Relaxed structures: Pna21 LiB3O5(100) on F-43m CdS(110)

2 cells of LiB3O5(100) on 3 of CdS(110), with [010] along [1-1-2]; the film is strained by −1.8% and −2.0% in the plane and +2.2% along its normal. The learned potential PET-MAD placed the film on the substrate, for up to three pairs of terminations. DFT then relaxed up to 6 Å on each side of the interface, with the rest of the substrate held and the rest of the film rigid, and the same atoms of each slab alone.

The interface (60 B, 33 Cd, 20 Li, 100 O and 33 S atoms), relaxed in r2SCAN+rVV10:
246
Lattice="4.1451 5.862 0 -8.2902 5.862 0 0 0 60.48" pbc="T T F"
S -2.065 1.59 7.413
S -6.21 7.452 7.413
S -2.065 7.452 7.413
Cd 0.007 0.443 8.062
Cd -4.138 6.305 8.062
Cd 0.007 6.305 8.062
Cd -2.067 2.965 9.51
Cd 2.078 2.965 9.51
Cd -2.067 8.827 9.51
S -4.14 4.418 9.679
S 0.005 4.418 9.679
S -4.14 10.28 9.679
Cd 0.003 0.048 11.744
S -2.069 1.511 11.65
Cd -4.142 5.91 11.744
Cd 0.003 5.91 11.744
S -6.214 7.373 11.65
S -2.069 7.373 11.65
Cd -2.072 2.931 13.755
Cd 2.072 2.931 13.755
S -4.145 4.396 13.755
S 0 4.397 13.755
Cd -2.072 8.793 13.755
S -4.145 10.258 13.755
Cd 0 0 15.827
S -2.073 1.466 15.827
Cd -4.145 5.862 15.827
Cd 0 5.862 15.827
S -6.218 7.327 15.827
S -2.073 7.328 15.827
Cd -2.072 2.931 17.9
Cd 2.072 2.931 17.9
S -4.145 4.396 17.9
S 0 4.397 17.9
Cd -2.072 8.793 17.9
S -4.145 10.258 17.9
Cd 0 0 19.972
S -2.073 1.466 19.972
Cd -4.145 5.862 19.972
Cd 0 5.862 19.972
S -6.218 7.327 19.972
S -2.073 7.328 19.972
Cd -2.072 2.931 22.045
Cd 2.072 2.931 22.045
S -4.145 4.396 22.045
S 0 4.397 22.045
Cd -2.072 8.793 22.045
S -4.145 10.258 22.045
Cd -0.071 0.115 24.022
Cd -0.004 5.962 24.01
Cd -4.145 5.828 24.116
S -6.204 7.323 24.109
S -2.115 7.355 24.129
S -2.133 1.562 24.228
S -0.208 4.23 25.841
Cd 2.015 3.098 26.074
S -4.124 10.287 26.067
Cd -2.077 8.798 26.208
S -4.19 4.447 26.259
Cd -2.225 2.858 26.642
Cd 0.082 0.371 27.755
Cd -0.391 5.695 27.821
Cd -4.365 6.299 27.954
S 1.843 6.768 28.302
S -6.39 7.78 28.293
S -2.146 7.434 28.36
O -1.606 4.052 28.808
O -5.23 5.106 29.717
Li -1.372 9.159 29.776
B -1.923 3.962 30.049
B -5.881 5.917 30.511
O -3.068 3.243 30.571
Li 1.57 7.048 30.586
O -7.284 5.871 30.701
O -1.17 4.559 31.109
O -5.193 6.788 31.401
B 0.352 0.765 31.602
B -3.76 3.771 31.632
O -0.998 0.727 31.742
O -0.885 9.263 31.849
B -1.742 4.794 32.296
B -5.845 7.443 32.37
O 1.066 1.622 32.47
O -3.1 4.636 32.519
O 1.062 6.187 32.656
O -3.06 9.034 32.696
B 2.462 6.492 33.008
B -1.682 9.332 33.05
B 0.405 5.257 33.346
O -0.983 5.156 33.386
O -5.14 8.063 33.379
B -3.742 8.13 33.371
O -1.667 1.942 33.715
O -5.82 4.834 33.698
O 3.062 5.512 33.92
Li 0.185 2.522 34.011
Li -4.01 5.449 34.044
O -1.115 8.414 34.042
O 1.028 4.312 34.155
O -3.147 7.192 34.219
B 2.34 4.592 34.588
B -1.848 7.487 34.67
B -2.508 2.131 34.77
B -6.657 5.045 34.754
O -2.678 3.456 35.176
O -6.833 6.38 35.155
Li -1.379 4.891 35.448
O 0.989 7.014 35.435
Li -5.527 7.835 35.443
O -3.149 9.942 35.449
O -5.507 9.774 35.692
O -1.376 6.803 35.755
B 0.405 0.831 36.013
O 0.122 2.159 36.029
B -3.74 3.762 36.013
O -4.023 5.09 36.029
B -0.11 7.272 36.375
B -4.256 10.203 36.375
O 3.9 5.761 36.737
O -0.245 8.692 36.737
O -0.247 4.295 36.906
O -4.393 7.226 36.906
B -0.11 2.875 37.269
B -4.255 5.806 37.269
B 0.406 5.227 37.629
O 0.127 6.556 37.613
B -3.739 8.158 37.629
O -4.019 9.486 37.613
O -1.36 2.422 37.921
O -5.505 5.353 37.921
O 0.972 2.606 38.224
O -3.173 5.537 38.224
Li 2.743 6.349 38.238
Li -1.402 9.28 38.238
O 1.445 4.913 38.487
O -2.7 7.844 38.487
B 1.594 3.591 38.902
B -2.551 6.522 38.902
B -1.824 3.111 38.997
B -5.969 6.042 38.997
O -3.113 2.802 39.422
O -7.258 5.733 39.422
O -1.134 4.053 39.673
O -5.279 6.984 39.673
Li 0.07 6.994 39.661
Li -4.075 9.925 39.661
O -1.744 6.324 39.978
O -5.889 9.255 39.978
B 0.394 0.765 40.265
B -3.751 3.696 40.265
O 3.193 6.453 40.284
O -0.952 9.384 40.284
B -1.733 4.993 40.625
B -5.878 7.924 40.625
O 1.031 1.706 40.983
O -3.114 4.638 40.983
O 1.031 6.107 41.149
O -3.114 9.038 41.149
B 2.413 6.458 41.509
B -1.732 9.389 41.509
O -0.95 4.989 41.849
O -5.095 7.92 41.849
B 0.395 5.162 41.865
B -3.75 8.093 41.865
O -1.743 1.927 42.153
O -5.888 4.858 42.153
Li 0.073 2.594 42.472
Li -4.072 5.525 42.472
O 3.013 5.519 42.463
O -1.133 8.45 42.463
O 1.031 4.267 42.71
O -3.114 7.198 42.71
B 2.32 4.577 43.135
B -1.825 7.508 43.135
B -2.55 2.127 43.229
B -6.695 5.059 43.229
O -2.699 3.449 43.644
O -6.844 6.38 43.644
Li -1.399 4.884 43.892
O 0.97 7.006 43.908
Li -5.545 7.815 43.892
O -3.175 9.937 43.908
O -1.363 6.819 44.213
O -5.508 9.75 44.213
B 0.405 0.831 44.501
O 0.122 2.159 44.517
B -3.74 3.762 44.501
O -4.023 5.09 44.517
B -0.11 7.272 44.863
B -4.256 10.203 44.863
O 3.9 5.761 45.226
O -0.245 8.692 45.226
O -0.247 4.295 45.395
O -4.393 7.226 45.395
B -0.11 2.875 45.758
B -4.255 5.806 45.758
B 0.406 5.227 46.117
O 0.127 6.556 46.102
B -3.739 8.158 46.117
O -4.019 9.486 46.102
O -1.338 2.422 46.447
O -5.483 5.353 46.447
O 1.011 2.619 46.666
O -3.134 5.55 46.666
Li 2.775 6.352 46.704
Li -1.37 9.283 46.704
O 1.459 4.922 46.961
O -2.686 7.853 46.961
B 1.628 3.591 47.362
B -2.517 6.522 47.362
B -1.788 3.1 47.548
B -5.933 6.031 47.548
O -3.072 2.748 47.994
O -7.218 5.679 47.994
Li 0.168 6.866 48.076
Li -3.977 9.797 48.076
O -1.094 4.043 48.203
O -5.239 6.974 48.203
O -1.697 6.332 48.429
O -5.842 9.263 48.429
B 0.426 0.742 48.804
B -3.719 3.673 48.804
O 3.187 6.43 48.796
O -0.958 9.361 48.796
B -1.729 5.008 49.13
B -5.875 7.939 49.13
O 1.028 1.735 49.423
O -3.117 4.666 49.423
O 1.054 5.97 49.614
O -3.091 8.901 49.614
B 2.423 5.917 49.812
B -1.722 8.848 49.812
O -1.028 5.102 50.383
O -5.173 8.033 50.383
B 0.246 5.398 50.6
B -3.9 8.329 50.6
O 2.976 5.388 50.923
O -1.169 8.319 50.923
O 0.796 5.148 51.84
O -3.349 8.079 51.84
B 2.199 4.879 52.006
B -1.946 7.81 52.006
O 2.667 4.231 53.014
O -1.478 7.162 53.014
Li -0.528 5.703 53.071
Li -4.673 8.634 53.071

The strained slab of Pna21 LiB3O5(100) alone (60 B, 20 Li and 100 O atoms), relaxed in r2SCAN+rVV10:
180
Lattice="4.1451 5.862 0 -8.2902 5.862 0 0 0 38.4" pbc="T T F"
Li -0.483 1.284 7.178
Li -4.629 4.214 7.178
O -1.431 2.747 7.277
O -5.577 5.678 7.278
B -1.921 3.381 8.285
B -6.066 6.312 8.285
O -3.334 3.619 8.44
O -7.479 6.55 8.44
O -1.16 3.91 9.368
O -5.305 6.84 9.368
B 0.248 0.968 9.668
B -3.896 3.899 9.668
O 3.117 6.541 9.884
O -1.028 9.472 9.884
B -1.728 4.452 10.464
B -5.873 7.383 10.464
O 1.046 1.569 10.647
O -3.099 4.5 10.647
O 1.026 6.128 10.846
O -3.119 9.059 10.846
B 2.415 6.46 11.137
B -1.73 9.391 11.137
O -0.971 4.981 11.478
B 0.416 5.142 11.473
O -5.117 7.912 11.478
B -3.729 8.073 11.472
O -1.69 1.924 11.837
O -5.835 4.856 11.838
O 3.048 5.497 12.07
O -1.096 8.428 12.07
Li 0.17 2.464 12.182
Li -3.975 5.395 12.182
O 1.06 4.212 12.282
O -3.085 7.143 12.282
B 2.35 4.555 12.725
B -1.794 7.486 12.725
B -2.512 2.115 12.905
B -6.657 5.047 12.905
O -2.684 3.447 13.307
O -6.829 6.378 13.308
Li -1.377 4.88 13.576
O 1.01 7.005 13.598
Li -5.521 7.811 13.576
O -3.135 9.936 13.597
O -1.344 6.81 13.829
O -5.489 9.741 13.829
B 0.405 0.822 14.151
O 0.122 2.15 14.167
B -3.74 3.752 14.151
O -4.023 5.081 14.167
B -0.11 7.263 14.513
B -4.255 10.194 14.513
O 3.9 5.752 14.876
O -0.245 8.683 14.876
O -0.247 4.286 15.045
O -4.392 7.217 15.045
B -0.11 2.866 15.408
B -4.255 5.797 15.408
B 0.406 5.217 15.767
O 0.127 6.546 15.752
B -3.739 8.148 15.767
O -4.018 9.477 15.752
O -1.36 2.412 16.059
O -5.505 5.343 16.059
O 0.972 2.597 16.362
O -3.173 5.528 16.362
Li 2.743 6.34 16.376
Li -1.402 9.271 16.376
O 1.445 4.904 16.626
O -2.7 7.835 16.626
B 1.594 3.582 17.041
B -2.551 6.513 17.041
B -1.823 3.102 17.136
B -5.969 6.033 17.136
O -3.113 2.793 17.56
O -7.258 5.724 17.56
O -1.134 4.043 17.811
O -5.279 6.975 17.811
Li 0.07 6.985 17.799
Li -4.075 9.916 17.799
O -1.743 6.314 18.116
O -5.888 9.245 18.116
B 0.394 0.755 18.404
B -3.751 3.686 18.404
O 3.194 6.444 18.422
O -0.951 9.375 18.422
B -1.732 4.984 18.764
B -5.878 7.915 18.764
O 1.032 1.697 19.122
O -3.114 4.628 19.122
O 1.031 6.098 19.288
O -3.114 9.029 19.288
B 2.414 6.449 19.647
B -1.731 9.38 19.647
O -0.95 4.98 19.987
B 0.395 5.153 20.003
O -5.095 7.911 19.987
B -3.75 8.084 20.003
O -1.742 1.918 20.291
O -5.887 4.849 20.291
Li 0.073 2.585 20.611
Li -4.072 5.516 20.611
O 3.013 5.51 20.601
O -1.132 8.441 20.601
O 1.031 4.258 20.849
O -3.114 7.189 20.849
B 2.321 4.568 21.273
B -1.824 7.499 21.273
B -2.549 2.118 21.367
B -6.694 5.049 21.367
O -2.699 3.44 21.782
O -6.844 6.371 21.782
Li -1.399 4.874 22.03
O 0.971 6.997 22.046
Li -5.544 7.805 22.03
O -3.174 9.928 22.046
O -1.363 6.81 22.351
O -5.508 9.741 22.351
B 0.405 0.822 22.64
B -3.74 3.752 22.64
O 0.122 2.15 22.656
O -4.023 5.081 22.656
B -0.11 7.263 23.001
B -4.255 10.194 23.001
O 3.9 5.752 23.364
O -0.245 8.683 23.364
O -0.247 4.286 23.533
O -4.392 7.217 23.533
B -0.11 2.866 23.896
B -4.255 5.797 23.896
O 0.127 6.546 24.24
O -4.018 9.477 24.24
B 0.406 5.217 24.256
B -3.739 8.148 24.256
O -1.337 2.413 24.585
O -5.483 5.344 24.585
O 1.012 2.61 24.805
O -3.133 5.54 24.805
Li 2.775 6.343 24.843
Li -1.37 9.274 24.843
O 1.46 4.913 25.1
O -2.685 7.844 25.1
B 1.628 3.582 25.501
B -2.517 6.513 25.501
B -1.787 3.091 25.686
B -5.932 6.022 25.686
O -3.072 2.739 26.133
O -7.217 5.67 26.133
Li 0.169 6.857 26.214
Li -3.977 9.788 26.214
O -1.094 4.034 26.341
O -5.239 6.965 26.341
O -1.697 6.323 26.567
O -5.842 9.254 26.567
B 0.427 0.733 26.942
B -3.718 3.664 26.942
O 3.188 6.42 26.934
O -0.958 9.351 26.934
B -1.729 4.999 27.269
B -5.874 7.93 27.269
O 1.028 1.726 27.561
O -3.117 4.657 27.561
O 1.054 5.961 27.753
O -3.091 8.892 27.753
B 2.424 5.908 27.951
B -1.721 8.839 27.951
O -1.028 5.093 28.521
O -5.173 8.024 28.521
B 0.246 5.389 28.738
B -3.899 8.32 28.738
O 2.976 5.379 29.061
O -1.169 8.31 29.061
O 0.796 5.139 29.979
O -3.349 8.07 29.979
B 2.199 4.87 30.144
B -1.946 7.801 30.144
O 2.668 4.222 31.152
Li -0.528 5.694 31.209
O -1.477 7.153 31.152
Li -4.673 8.625 31.209

The interface (60 B, 33 Cd, 20 Li, 100 O and 33 S atoms), relaxed in r2SCAN+rVV10:
246
Lattice="4.1451 5.862 0 -8.2902 5.862 0 0 0 57.6" pbc="T T F"
S -2.065 1.59 7.212
S -6.21 7.452 7.212
S -2.065 7.452 7.212
Cd 0.007 0.443 7.86
Cd -4.138 6.305 7.86
Cd 0.007 6.305 7.86
Cd -2.067 2.965 9.309
Cd 2.078 2.965 9.309
Cd -2.067 8.827 9.309
S -4.14 4.418 9.477
S 0.005 4.418 9.477
S -4.14 10.28 9.477
S -2.069 1.511 11.449
S -6.214 7.373 11.449
S -2.069 7.373 11.449
Cd 0.003 0.048 11.543
Cd -4.142 5.91 11.543
Cd 0.003 5.91 11.543
Cd -2.072 2.931 13.553
Cd 2.072 2.931 13.553
S -4.145 4.396 13.553
S 0 4.397 13.553
Cd -2.072 8.793 13.553
S -4.145 10.258 13.553
Cd 0 0 15.626
S -2.073 1.466 15.626
Cd -4.145 5.862 15.626
Cd 0 5.862 15.626
S -6.218 7.327 15.626
S -2.073 7.328 15.626
Cd -2.072 2.931 17.698
Cd 2.072 2.931 17.698
S -4.145 4.396 17.698
S 0 4.397 17.698
Cd -2.072 8.793 17.698
S -4.145 10.258 17.698
Cd 0 0 19.771
S -2.073 1.466 19.771
Cd -4.145 5.862 19.771
Cd 0 5.862 19.771
S -6.218 7.327 19.771
S -2.073 7.328 19.771
Cd -2.072 2.931 21.844
Cd 2.072 2.931 21.844
S -4.145 4.396 21.844
S 0 4.397 21.844
Cd -2.072 8.793 21.844
S -4.145 10.258 21.844
Cd -4.199 5.926 23.85
S -2.032 1.445 23.867
Cd 0.006 5.896 23.912
S -6.257 7.374 23.933
Cd -4.11 11.667 23.927
S -2.099 7.337 23.96
Cd -2.136 3.119 25.767
S -4.329 4.372 25.855
Cd 2.082 2.979 26.02
S 0.032 4.454 25.994
S -4.104 10.246 26.051
Cd -2.099 8.604 26.208
Cd -0.26 0.611 27.43
Cd -4.4 5.908 27.797
S -2.266 1.947 27.918
Cd 0.346 5.841 28.128
S -2.098 6.865 28.12
S -6.298 7.402 28.111
O -1.034 9.044 29.434
O 3.184 5.799 29.628
B -1.924 7.981 29.842
O 1.082 4.722 29.964
B 2.416 4.708 30.074
B -4.106 3.418 30.193
B -8.074 6.013 30.308
O -3.166 8.372 30.339
O -3.826 4.774 30.502
O -3.073 10.875 30.535
Li -6.069 7.974 30.584
O -5.162 9.587 30.714
O 0.393 1.458 30.789
O -1.23 7.018 30.806
O -3.4 2.473 30.878
Li -1.974 5.3 30.965
B -3.684 9.598 30.983
B -0.009 7.293 31.392
B -4.736 5.022 31.555
B -0.585 1.86 31.68
O -4.997 6.342 31.839
O -0.789 3.215 31.935
Li 0.737 4.597 32
O -5.274 4.018 32.246
Li -3.503 7.626 32.215
O 2.829 6.789 32.301
O -3.495 9.487 32.423
O 0.465 6.599 32.463
B -1.837 3.555 32.811
B -6.024 6.584 32.783
O -2.097 4.89 32.854
O -6.28 7.897 32.87
B -2.365 10.037 33.091
B 1.697 7.077 33.174
O -6.678 5.615 33.441
O -2.55 2.646 33.504
O 1.643 4.151 33.72
O -2.459 7.063 33.698
B 1.79 2.741 34.09
B -2.338 5.652 34.087
O 1.905 6.391 34.439
B -1.828 8.023 34.419
O -2.107 9.348 34.366
B 2.276 5.082 34.456
O 0.536 2.281 34.733
O -3.601 5.22 34.721
Li -3.644 3.284 35.044
O -1.27 5.403 35.03
Li -7.789 6.215 35.044
O -5.415 8.334 35.03
O 3.348 4.779 35.294
O -0.797 7.71 35.294
B -0.648 6.388 35.709
B -4.793 9.319 35.709
B 0.08 2.977 35.804
B -4.066 5.908 35.804
O -1.21 2.668 36.228
O -5.355 5.599 36.228
O 0.769 3.919 36.479
O -3.376 6.85 36.479
Li 1.973 6.861 36.467
Li -2.172 9.791 36.467
O 0.16 6.19 36.785
O -3.985 9.121 36.785
O -3.193 3.388 37.09
B -1.848 3.562 37.072
O -7.338 6.319 37.09
B -5.993 6.493 37.072
B 0.171 4.859 37.432
B -3.974 7.79 37.432
O -1.21 4.504 37.79
O -5.356 7.435 37.79
O 2.934 5.973 37.956
O -1.211 8.904 37.956
B 0.172 0.462 38.315
B -3.973 3.393 38.315
O 0.953 4.855 38.655
B 2.298 5.028 38.671
O -3.192 7.786 38.655
B -1.847 7.959 38.671
O 0.161 1.793 38.96
O -3.984 4.724 38.96
O -3.374 2.454 39.27
O -7.519 5.385 39.27
Li -2.168 5.391 39.279
Li -6.313 8.322 39.279
O -1.211 7.064 39.517
O -5.356 9.995 39.517
B 0.079 7.374 39.941
B -4.066 10.305 39.941
B -0.646 1.994 40.035
B -4.791 4.925 40.035
O -0.796 3.315 40.451
O -4.941 6.246 40.451
O -1.271 1.01 40.714
O -5.416 3.941 40.714
Li 0.504 4.75 40.698
Li -3.641 7.681 40.698
O 0.54 6.685 41.019
O -3.605 9.616 41.019
B -1.837 3.628 41.308
O -2.119 4.957 41.324
B -5.982 6.559 41.308
O -6.264 7.888 41.324
B 1.793 7.138 41.67
B -2.352 10.069 41.67
O -2.487 2.696 42.032
O -6.632 5.627 42.032
O 1.656 4.162 42.201
O -2.489 7.093 42.201
B 1.794 2.741 42.564
B -2.352 5.672 42.564
B 2.309 5.093 42.924
O 2.03 6.422 42.908
B -1.836 8.024 42.924
O -2.115 9.353 42.908
O 0.543 2.288 43.215
O -3.602 5.219 43.215
Li -3.644 3.284 43.533
O -1.27 5.403 43.519
Li -7.789 6.215 43.533
O -5.415 8.334 43.519
O 3.348 4.779 43.783
O -0.797 7.71 43.783
B -0.648 6.388 44.197
B -4.793 9.319 44.197
B 0.08 2.977 44.292
B -4.066 5.908 44.292
O -1.21 2.668 44.716
O -5.355 5.599 44.716
O 0.769 3.919 44.968
O -3.376 6.85 44.968
Li 1.973 6.861 44.956
Li -2.172 9.791 44.956
O 0.16 6.19 45.273
O -3.985 9.121 45.273
O -3.212 3.398 45.553
B -1.862 3.561 45.551
O -7.357 6.329 45.553
B -6.007 6.492 45.551
B 0.157 4.856 45.91
B -3.988 7.787 45.91
O -1.215 4.488 46.281
O -5.36 7.419 46.281
O 2.942 5.964 46.477
O -1.203 8.895 46.477
B 0.208 0.371 46.805
B -3.937 3.302 46.805
O 0.908 4.904 47.149
O -3.237 7.835 47.149
B 2.257 5.047 47.191
B -1.888 7.978 47.191
O 0.34 1.623 47.574
O -3.805 4.553 47.574
O 0.806 8.117 47.637
O -3.339 11.048 47.637
Li -2.081 5.323 47.93
Li -6.226 8.254 47.93
O 2.868 4.159 48.066
O -1.277 7.09 48.066
B 0.042 7.308 48.385
B -4.103 10.239 48.385
B -0.285 1.785 48.76
B -4.43 4.716 48.76
Li 0.301 4.789 49.076
Li -3.845 7.72 49.076
O -1.21 0.857 49.219
O -5.355 3.788 49.219
O -0.156 2.961 49.438
O -4.301 5.892 49.438
O 0.598 6.663 49.479
O -3.547 9.594 49.479
O -1.559 4.793 49.629
O -5.704 7.724 49.629
B 1.81 7.284 49.769
B -2.335 10.215 49.769
B -1.396 3.539 49.888
B -5.541 6.47 49.888
O -2.334 2.625 50.386
O -6.479 5.556 50.386

The strained slab of Pna21 LiB3O5(100) alone (60 B, 20 Li and 100 O atoms), relaxed in r2SCAN+rVV10:
180
Lattice="4.1451 5.862 0 -8.2902 5.862 0 0 0 34.56" pbc="T T F"
O -0.939 9 6.819
O 2.925 5.842 7.093
B -1.77 8.152 7.528
B 0.032 0.178 7.59
B -3.978 3.403 7.555
B 2.321 4.684 7.586
O -3.051 8.386 7.743
O 1.037 4.526 7.839
O -3.186 10.942 7.79
O -3.716 4.723 7.929
O -5.098 9.496 7.916
O 0.255 1.498 8.058
O -3.258 2.404 8.157
O -1.153 7.03 8.162
Li 1.687 2.692 8.315
Li -1.831 5.255 8.314
B -3.717 9.655 8.268
B 0.114 7.256 8.713
B -4.675 5.003 8.927
B -0.648 1.859 9.034
O -4.922 6.312 9.248
O -0.844 3.21 9.32
O -5.303 3.991 9.541
Li 0.545 4.695 9.6
Li -3.616 7.692 9.602
O -3.535 9.556 9.732
O -1.292 0.931 9.752
O 0.482 6.642 9.855
B -5.996 6.578 10.114
B -1.86 3.559 10.204
O -2.088 4.9 10.23
O -6.282 7.899 10.208
B -2.387 10.05 10.405
B 1.709 7.092 10.589
O -6.669 5.623 10.773
O -2.567 2.66 10.913
O -2.472 7.072 11.049
O 1.625 4.151 11.099
B 1.782 2.736 11.448
B -2.351 5.666 11.448
O -2.116 9.353 11.685
B 2.256 5.084 11.836
O 1.865 6.389 11.847
B -1.832 8.031 11.761
O 0.529 2.28 12.094
O -3.612 5.229 12.08
Li -3.654 3.291 12.404
O -1.28 5.41 12.39
Li -7.799 6.222 12.404
O -5.425 8.341 12.39
O 3.338 4.786 12.654
O -0.807 7.717 12.654
B -0.658 6.395 13.068
B -4.803 9.326 13.068
B 0.069 2.984 13.163
B -4.076 5.915 13.163
O -1.22 2.675 13.588
O -5.365 5.606 13.588
O 0.759 3.926 13.839
O -3.386 6.857 13.839
Li 1.963 6.867 13.827
Li -2.182 9.799 13.827
O 0.15 6.197 14.144
O -3.995 9.128 14.144
O -3.203 3.395 14.45
B -1.858 3.569 14.431
O -7.348 6.326 14.45
B -6.003 6.5 14.431
B 0.16 4.866 14.791
B -3.985 7.797 14.791
O -1.221 4.511 15.149
O -5.366 7.442 15.149
O 2.924 5.98 15.316
O -1.221 8.911 15.316
B 0.162 0.469 15.675
B -3.983 3.4 15.675
O 0.943 4.862 16.015
B 2.288 5.035 16.031
O -3.202 7.793 16.015
B -1.857 7.966 16.031
O 0.151 1.8 16.319
O -3.994 4.731 16.319
O -3.384 2.461 16.629
O -7.529 5.392 16.629
Li -2.178 5.398 16.639
Li -6.324 8.329 16.639
O 2.924 4.14 16.877
O -1.221 7.071 16.877
B 0.069 7.381 17.301
B -4.077 10.312 17.301
B -0.656 2.001 17.395
B -4.801 4.932 17.395
O -0.806 3.322 17.81
O -4.951 6.253 17.81
O -1.281 1.017 18.074
O -5.426 3.948 18.074
Li 0.494 4.757 18.058
Li -3.651 7.688 18.058
O 0.53 6.692 18.379
O -3.615 9.623 18.379
B -1.847 3.635 18.668
O -2.13 4.963 18.683
B -5.992 6.566 18.668
O -6.275 7.894 18.683
B 1.783 7.145 19.029
B -2.362 10.076 19.029
O -2.497 2.704 19.392
O -6.642 5.635 19.392
O 1.646 4.168 19.561
O -2.499 7.099 19.561
B 1.784 2.748 19.924
B -2.362 5.679 19.924
B 2.299 5.1 20.283
O 2.02 6.429 20.268
B -1.846 8.031 20.283
O -2.125 9.36 20.268
O 0.533 2.295 20.575
O -3.612 5.226 20.575
Li -3.654 3.291 20.892
O -1.28 5.41 20.878
Li -7.799 6.222 20.892
O -5.425 8.341 20.878
O 3.338 4.786 21.142
O -0.807 7.717 21.142
B -0.658 6.395 21.557
B -4.803 9.326 21.557
B 0.069 2.984 21.652
B -4.076 5.915 21.652
O -1.22 2.675 22.076
O -5.365 5.606 22.076
O 0.759 3.926 22.327
O -3.386 6.857 22.327
Li 1.963 6.867 22.315
Li -2.182 9.799 22.315
O 0.15 6.197 22.632
O -3.995 9.128 22.632
O -3.222 3.405 22.913
B -1.872 3.568 22.911
O -7.367 6.336 22.913
B -6.017 6.499 22.911
B 0.147 4.863 23.269
B -3.998 7.794 23.269
O -1.225 4.495 23.64
O -5.37 7.426 23.64
O 2.932 5.971 23.837
O -1.213 8.902 23.837
B 0.198 0.378 24.164
B -3.947 3.309 24.164
O 0.898 4.911 24.508
O -3.247 7.842 24.508
B 2.247 5.054 24.55
B -1.898 7.985 24.55
O 0.33 1.63 24.933
O -3.815 4.561 24.933
O 0.796 8.124 24.996
O -3.349 11.055 24.996
Li -2.091 5.33 25.29
Li -6.236 8.261 25.29
O 2.858 4.166 25.426
O -1.288 7.097 25.426
B 0.032 7.315 25.744
B -4.113 10.246 25.744
B -0.295 1.792 26.119
B -4.44 4.723 26.119
Li 0.29 4.796 26.435
Li -3.855 7.727 26.435
O -1.22 0.864 26.579
O -5.365 3.795 26.579
O -0.166 2.968 26.798
O -4.311 5.899 26.798
O 0.588 6.67 26.839
O -3.557 9.601 26.839
O -1.569 4.801 26.989
O -5.715 7.731 26.989
B 1.8 7.291 27.129
B -2.345 10.222 27.129
B -1.406 3.546 27.247
B -5.551 6.477 27.247
O -2.344 2.632 27.745
O -6.489 5.563 27.745
